Relaxed surfaces of ScInSe2 (R-3m)

Miller indices refer to the conventional cell with roughly a = 3.9 Å, c = 23.0 Å. A slab's termination, or an adsorbate's site, needn't be the most stable one. Unless it was free, the lattice is the bulk crystal's, which may come from another functional.

A (0001) slab (2 In, 2 Sc and 4 Se atoms), relaxed in RPBE:
8
Lattice="4.0014 0 0 0 6.9306 0 0 0 22.6928" pbc="T T F"
In 0 0.136 7.889
Se 0 2.33 9.841
Se 2.001 5.769 9.793
Sc 2.001 1.155 11.346
Sc 0 4.62 11.346
Se 2.001 3.472 12.9
Se 0 6.911 12.852
In 0 2.174 14.804

A (0001) slab with N added as an adsorbate (4 In, 1 N, 4 Sc and 8 Se atoms, net moment 1 μB), relaxed in RPBE with the first 10 atoms held:
17
Lattice="4.0014 6.9306 0 -4.0014 6.9306 0 0 0 22.6928" pbc="T T F"
In 0 0.136 6.639
In 0 7.067 6.639
Se -2.001 5.769 8.543
Se 2.001 5.769 8.543
Se 0 2.33 8.591
Se 0 9.261 8.591
Sc 0 4.62 10.096
Sc -2.001 8.086 10.096
Sc 2.001 8.086 10.096
Sc 0 11.551 10.096
N -1.998 3.553 10.873
Se 2.002 3.479 11.648
Se 0.012 6.927 11.609
Se 3.993 6.927 11.609
Se -1.997 3.529 12.727
In 0.319 1.925 13.714
In -0.314 8.848 13.722

A (0001) slab with N added as an adsorbate (4 In, 1 N, 4 Sc and 8 Se atoms, net moment 0.4 μB), relaxed in RPBE with the first 10 atoms held:
17
Lattice="4.0014 6.9306 0 -4.0014 6.9306 0 0 0 22.6928" pbc="T T F"
In 0 0.136 6.639
In 0 7.067 6.639
Se -2.001 5.769 8.543
Se 2.001 5.769 8.543
Se 0 2.33 8.591
Se 0 9.261 8.591
Sc 0 4.62 10.096
Sc -2.001 8.086 10.096
Sc 2.001 8.086 10.096
Sc 0 11.551 10.096
N -1.523 3.218 10.955
Se 1.978 3.478 11.641
Se 0.029 6.946 11.619
Se -3.974 6.93 11.658
Se 1.508 10.901 12.379
In -0.131 2.316 13.413
In -0.39 8.917 13.707

A (0001) slab with N added as an adsorbate (4 In, 1 N, 4 Sc and 8 Se atoms), relaxed in RPBE with the first 10 atoms held:
17
Lattice="4.0014 6.9306 0 -4.0014 6.9306 0 0 0 22.6928" pbc="T T F"
In 0 0.136 6.639
In 0 7.067 6.639
Se -2.001 5.769 8.543
Se 2.001 5.769 8.543
Se 0 2.33 8.591
Se 0 9.261 8.591
Sc 0 4.62 10.096
Sc -2.001 8.086 10.096
Sc 2.001 8.086 10.096
Sc 0 11.551 10.096
Se 1.96 3.578 11.593
Se 1.981 10.411 11.646
Se 3.977 6.894 11.663
N -0.733 7.635 11.669
Se 0.637 6.46 12.008
In -0.124 2.226 13.578
In -0.41 8.997 13.574

A (0001) slab with N added as an adsorbate (4 In, 1 N, 4 Sc and 8 Se atoms), relaxed in RPBE with the first 10 atoms held:
17
Lattice="4.0014 6.9306 0 -4.0014 6.9306 0 0 0 22.6928" pbc="T T F"
In 0 0.136 6.639
In 0 7.067 6.639
Se -2.001 5.769 8.543
Se 2.001 5.769 8.543
Se 0 2.33 8.591
Se 0 9.261 8.591
Sc 0 4.62 10.096
Sc -2.001 8.086 10.096
Sc 2.001 8.086 10.096
Sc 0 11.551 10.096
Se 2.002 3.47 11.629
Se -3.993 6.926 11.588
Se -0.008 6.926 11.589
Se 2 10.363 11.633
N 1.99 9.739 13.42
In 0.087 2.014 13.778
In -0.108 8.947 13.776

A (0001) slab (4 In, 4 Sc and 8 Se atoms), relaxed in RPBE with the first 10 atoms held:
16
Lattice="4.0014 6.9306 0 -4.0014 6.9306 0 0 0 22.6928" pbc="T T F"
In 0 0.136 6.639
In 0 7.067 6.639
Se -2.001 5.769 8.543
Se 2.001 5.769 8.543
Se 0 2.33 8.591
Se 0 9.261 8.591
Sc 0 4.62 10.096
Sc -2.001 8.086 10.096
Sc 2.001 8.086 10.096
Sc 0 11.551 10.096
Se -2.001 3.474 11.648
Se 2.001 3.471 11.648
Se 0 6.913 11.601
Se 0 13.843 11.601
In 0.002 2.166 13.559
In -0.002 9.096 13.559

A (0001) slab with H added as an adsorbate (1 H, 4 In, 4 Sc and 8 Se atoms), relaxed in RPBE with the first 10 atoms held:
17
Lattice="4.0014 6.9306 0 -4.0014 6.9306 0 0 0 22.6928" pbc="T T F"
In 0 0.136 6.639
In 0 7.067 6.639
Se -2.001 5.769 8.543
Se 2.001 5.769 8.543
Se 0 2.33 8.591
Se 0 9.261 8.591
Sc 0 4.62 10.096
Sc -2.001 8.086 10.096
Sc 2.001 8.086 10.096
Sc 0 11.551 10.096
Se 1.955 3.49 11.606
Se -3.971 6.931 11.624
Se 0.014 6.915 11.622
Se 1.943 10.423 11.607
In 0.943 1.783 13.699
In 0.93 8.655 13.692
H -1.064 8.688 14.274

A (0001) slab with H added as an adsorbate (1 H, 4 In, 4 Sc and 8 Se atoms), relaxed in RPBE with the first 10 atoms held:
17
Lattice="4.0014 6.9306 0 -4.0014 6.9306 0 0 0 22.6928" pbc="T T F"
In 0 0.136 6.639
In 0 7.067 6.639
Se -2.001 5.769 8.543
Se 2.001 5.769 8.543
Se 0 2.33 8.591
Se 0 9.261 8.591
Sc 0 4.62 10.096
Sc -2.001 8.086 10.096
Sc 2.001 8.086 10.096
Sc 0 11.551 10.096
Se -2.011 3.497 11.659
Se 0.062 6.876 11.665
Se -2.008 10.372 11.665
Se 3.882 6.847 11.766
H -2.389 7.076 11.774
In -0.049 2.413 13.614
In -0.001 9.102 13.561

A (0001) slab with H added as an adsorbate (1 H, 4 In, 4 Sc and 8 Se atoms, net moment 0.5 μB), relaxed in RPBE with the first 10 atoms held:
17
Lattice="4.0014 6.9306 0 -4.0014 6.9306 0 0 0 22.6928" pbc="T T F"
In 0 0.136 6.639
In 0 7.067 6.639
Se -2.001 5.769 8.543
Se 2.001 5.769 8.543
Se 0 2.33 8.591
Se 0 9.261 8.591
Sc 0 4.62 10.096
Sc -2.001 8.086 10.096
Sc 2.001 8.086 10.096
Sc 0 11.551 10.096
Se 0.003 6.927 11.596
Se -1.996 3.48 11.682
Se 1.995 3.481 11.682
Se -0.001 13.852 11.689
H 0.01 6.857 13.077
In 0.001 2.32 13.603
In 0.001 11.562 13.66

A (0001) slab (4 In, 4 Sc and 8 Se atoms), relaxed in r2SCAN+rVV10:
16
Lattice="3.8336 0 0 0 6.64 0 0 0 30.0177" pbc="T T F"
In 0 0.065 7.648
Se 1.917 5.53 9.534
Se 0 2.225 9.551
Sc 1.917 1.123 11.06
Sc 0 4.4 11.122
Se 1.917 3.32 12.649
Se 0 6.631 12.634
In 1.917 5.533 14.704
In 0 2.214 15.314
Se 1.917 1.115 17.383
Se 0 4.426 17.369
Sc 1.917 3.347 18.896
Sc 0 6.623 18.957
Se 0 2.217 20.483
Se 1.917 5.522 20.467
In 1.917 1.042 22.37

A (0001) slab (6 In, 6 Sc and 12 Se atoms), relaxed in r2SCAN+rVV10 with the first 10 atoms held:
24
Lattice="3.8336 0 0 0 6.64 0 0 0 37.5766" pbc="T T F"
In 0 2.213 15.009
In 1.917 5.533 15.009
Se 1.917 1.107 17.263
Se 0 4.427 17.263
Sc 0 0 18.788
Sc 1.917 3.32 18.788
Se 0 2.213 20.314
Se 1.917 5.533 20.314
In 1.917 1.107 22.568
In 0 4.427 22.568
In 0 0.093 7.718
Se 0 2.228 9.632
Se 1.917 5.529 9.6
Sc 1.917 1.113 11.147
Sc 0 4.415 11.18
Se 1.917 3.329 12.717
Se 0 6.627 12.715
Se 0 0.013 24.861
Se 1.917 3.311 24.86
Sc 0 2.225 26.397
Sc 1.917 5.527 26.429
Se 0 4.412 27.945
Se 1.917 1.111 27.976
In 0 6.547 29.859
